Relaxed surfaces of CrV2O5 (Cmcm)

Miller indices refer to the conventional cell with roughly a = 3.7 Å, b = 9.6 Å, c = 9.7 Å. A slab's termination, or an adsorbate's site, needn't be the most stable one. Unless it was free, the lattice is the bulk crystal's, which may come from another functional.

A (023) slab (8 Cr, 40 O and 16 V atoms, net moment 48 μB), relaxed in r2SCAN with the first 30 atoms held:
64
Lattice="3.7326 0 0 1.8663 17.3949 0 0 0 25.0445" pbc="T T F"
O 1.866 9.73 10.475
O 3.733 12.091 10.475
O 3.733 4.532 10.759
Cr 3.733 10.226 10.812
V 1.866 4.994 10.929
O 3.733 16.013 10.929
V 3.733 13.875 11.054
V 1.866 16.342 11.295
V 1.866 7.828 11.42
O 1.866 14.204 11.421
Cr 3.733 2.596 11.537
O 3.733 8.29 11.591
O 3.733 0.731 11.874
O 1.866 3.092 11.874
O 1.866 6.189 12.374
O 3.733 10.6 12.67
O 3.733 13.698 13.17
O 1.866 16.059 13.17
O 1.866 8.5 13.454
Cr 1.866 14.194 13.507
O 3.733 2.586 13.624
V 3.733 8.962 13.624
V 3.733 0.448 13.749
V 1.866 2.915 13.99
O 1.866 0.777 14.116
V 3.733 11.796 14.115
Cr 1.866 6.564 14.232
O 1.866 12.258 14.286
O 1.866 4.699 14.569
O 3.733 7.06 14.569
O 3.733 2.812 7.271
O 1.866 8.289 7.778
O 3.733 5.831 7.898
O 1.866 0.5 8.102
O 1.866 11.745 8.064
Cr 1.866 6.308 8.18
V 3.733 1.053 8.352
V 3.733 3.94 8.491
V 1.866 9.791 8.524
V 3.733 12.28 8.61
O 3.733 10.17 8.81
O 1.866 4.413 8.851
Cr 3.733 16.13 8.961
O 3.733 14.153 9.089
O 1.866 16.552 9.2
O 3.733 2.288 9.654
O 1.866 6.671 9.987
O 3.733 10.119 15.058
O 1.866 14.502 15.39
O 3.733 0.238 15.844
O 1.866 2.637 15.956
Cr 1.866 0.66 16.083
O 1.866 6.62 16.235
O 3.733 12.377 16.193
V 1.866 4.51 16.435
V 3.733 6.999 16.521
V 1.866 12.85 16.553
V 1.866 15.737 16.692
Cr 3.733 10.482 16.865
O 3.733 16.29 16.942
O 3.733 5.045 16.981
O 1.866 10.959 17.147
O 3.733 8.501 17.267
O 1.866 13.978 17.773

A (110) slab (6 Cr, 30 O and 12 V atoms, net moment 36 μB), relaxed in r2SCAN with the first 16 atoms held:
48
Lattice="5.1467 0 0 0 9.774 0 0 0 23.6989" pbc="T T F"
O 4.783 5.599 10.759
O 4.783 9.062 10.759
O 0.247 2.444 10.996
Cr 0.721 7.331 11.181
V 1.219 0.593 11.374
V 1.219 4.294 11.374
O 1.982 6.004 11.671
O 1.982 8.657 11.671
O 2.897 1.117 12.027
O 2.897 3.77 12.027
V 3.661 5.48 12.325
V 3.661 9.181 12.325
Cr 4.159 2.444 12.518
O 4.632 7.331 12.703
O 0.097 0.712 12.94
O 0.097 4.175 12.94
O 1.133 5.617 7.385
O 1.133 9.044 7.385
O 1.817 2.444 7.591
V 2.582 0.672 7.94
V 2.582 4.215 7.94
Cr 2.162 7.331 7.876
O 3.453 5.986 8.108
O 3.453 8.675 8.108
O 4.347 1.124 8.456
O 4.347 3.763 8.456
V 5.125 5.451 8.746
V 5.125 9.21 8.746
Cr 0.44 2.444 9.053
O 0.862 7.331 9.244
O 1.478 0.724 9.503
O 1.478 4.163 9.503
O 3.402 5.611 14.196
O 3.402 9.05 14.196
O 4.017 2.444 14.455
Cr 4.439 7.331 14.646
V 4.901 0.564 14.953
V 4.901 4.323 14.953
O 0.532 6.011 15.243
O 0.532 8.651 15.243
O 1.427 1.099 15.591
O 1.427 3.788 15.591
Cr 2.717 2.444 15.823
V 2.298 5.559 15.759
V 2.298 9.102 15.759
O 3.063 7.331 16.108
O 3.747 0.73 16.314
O 3.747 4.157 16.314

A (100) slab (12 Cr, 60 O and 24 V atoms, net moment 72 μB), relaxed in r2SCAN with the first 32 atoms held:
96
Lattice="9.5929 0 0 0 9.774 0 0 0 23.8915" pbc="T T F"
V 8.283 0.593 11.013
O 3.008 0.712 11.013
O 0.491 1.117 11.013
Cr 1.845 2.444 11.013
O 7.24 2.444 11.013
O 0.491 3.77 11.013
O 3.008 4.175 11.013
V 8.283 4.294 11.013
V 1.31 5.48 11.013
O 6.584 5.599 11.013
O 9.102 6.004 11.013
O 2.353 7.331 11.013
Cr 7.748 7.331 11.013
O 9.102 8.657 11.013
O 6.584 9.062 11.013
V 1.31 9.181 11.013
V 3.486 0.593 12.879
O 7.805 0.712 12.879
O 5.287 1.117 12.879
O 2.444 2.444 12.879
Cr 6.641 2.444 12.879
O 5.287 3.77 12.879
O 7.805 4.175 12.879
V 3.486 4.294 12.879
V 6.107 5.48 12.879
O 1.788 5.599 12.879
O 4.306 6.004 12.879
Cr 2.952 7.331 12.879
O 7.149 7.331 12.879
O 4.306 8.657 12.879
O 1.788 9.062 12.879
V 6.107 9.181 12.879
O 0.42 1.114 7.057
O 0.42 3.773 7.057
O 9.173 6.001 7.057
O 9.173 8.66 7.057
V 8.219 0.657 7.308
O 7.464 2.444 7.277
V 8.219 4.231 7.308
V 1.373 5.544 7.308
O 2.129 7.331 7.277
V 1.373 9.118 7.308
O 2.825 0.721 7.353
Cr 1.724 2.444 7.411
O 2.825 4.166 7.353
O 6.768 5.608 7.353
Cr 7.869 7.331 7.411
O 6.768 9.053 7.353
V 3.467 0.582 9.077
O 5.288 1.115 9.08
O 5.288 3.772 9.08
V 3.467 4.305 9.077
V 6.125 5.469 9.077
O 4.305 6.002 9.08
O 4.305 8.659 9.08
V 6.125 9.192 9.077
O 7.826 0.735 9.187
O 2.436 2.444 9.172
Cr 6.651 2.444 9.158
O 7.826 4.152 9.187
O 1.767 5.622 9.187
Cr 2.942 7.331 9.158
O 7.157 7.331 9.172
O 1.767 9.039 9.187
O 3.029 0.735 14.705
Cr 1.855 2.444 14.734
O 7.232 2.444 14.719
O 3.029 4.152 14.705
O 6.564 5.622 14.705
O 2.361 7.331 14.719
Cr 7.738 7.331 14.734
O 6.564 9.039 14.705
V 8.264 0.582 14.814
O 0.492 1.115 14.812
O 0.492 3.772 14.812
V 8.264 4.305 14.814
V 1.329 5.469 14.814
O 9.101 6.002 14.812
O 9.101 8.659 14.812
V 1.329 9.192 14.814
O 7.621 0.721 16.538
Cr 6.52 2.444 16.48
O 7.621 4.166 16.538
O 1.971 5.608 16.538
Cr 3.073 7.331 16.48
O 1.971 9.053 16.538
V 3.423 0.657 16.584
O 2.668 2.444 16.615
V 3.423 4.231 16.584
V 6.17 5.544 16.584
O 6.925 7.331 16.615
V 6.17 9.118 16.584
O 5.216 1.114 16.834
O 5.216 3.773 16.834
O 4.377 6.001 16.834
O 4.377 8.66 16.834

A (011) slab (8 Cr, 40 O and 16 V atoms, net moment 48 μB), relaxed in r2SCAN with the first 22 atoms held:
64
Lattice="3.7326 0 0 0 13.6951 0 0 0 28.3178" pbc="T T F"
O 1.866 9.626 11.868
V 0 3.726 12.086
O 0 5.847 12.384
O 1.866 3.976 12.51
V 1.866 6.097 12.808
O 0 0.197 13.026
O 1.866 11.678 13.381
V 0 12.098 13.639
O 1.866 7.732 13.727
Cr 1.866 9.627 13.764
O 0 3.136 14.126
O 0 10.047 14.191
Cr 1.866 3.555 14.554
O 1.866 5.45 14.591
V 0 1.085 14.679
O 1.866 1.504 14.937
O 0 12.986 15.291
V 1.866 7.086 15.509
O 1.866 9.206 15.807
O 0 7.336 15.933
V 0 9.457 16.232
O 1.866 3.557 16.449
O 0 10.175 7.439
Cr 1.866 10.618 7.809
O 1.866 12.603 7.76
V 0 8.195 8.067
O 1.866 8.607 8.093
O 0 6.512 8.281
O 1.866 2.204 8.737
V 1.866 0.216 8.815
O 0 0.516 9.167
V 0 2.61 9.373
O 1.866 10.609 9.656
O 0 8.391 9.953
O 0 4.337 10.227
Cr 0 6.24 10.256
V 1.866 8.726 10.294
O 1.866 6.687 10.713
O 1.866 13.503 10.715
Cr 0 0.184 11.155
O 0 2.081 11.17
V 1.866 11.448 11.281
O 0 11.862 11.522
O 0 1.32 16.796
V 1.866 1.734 17.036
O 0 11.102 17.148
Cr 0 12.999 17.163
O 1.866 6.496 17.604
O 1.866 13.374 17.603
V 1.866 4.457 18.024
Cr 0 6.942 18.061
O 0 8.846 18.09
O 0 4.792 18.365
O 1.866 2.573 18.662
V 0 10.572 18.945
O 0 12.667 19.151
V 1.866 12.966 19.503
O 1.866 10.979 19.58
O 0 6.671 20.037
O 1.866 4.576 20.225
V 0 4.988 20.251
Cr 1.866 2.565 20.509
O 1.866 0.58 20.558
O 0 3.007 20.879
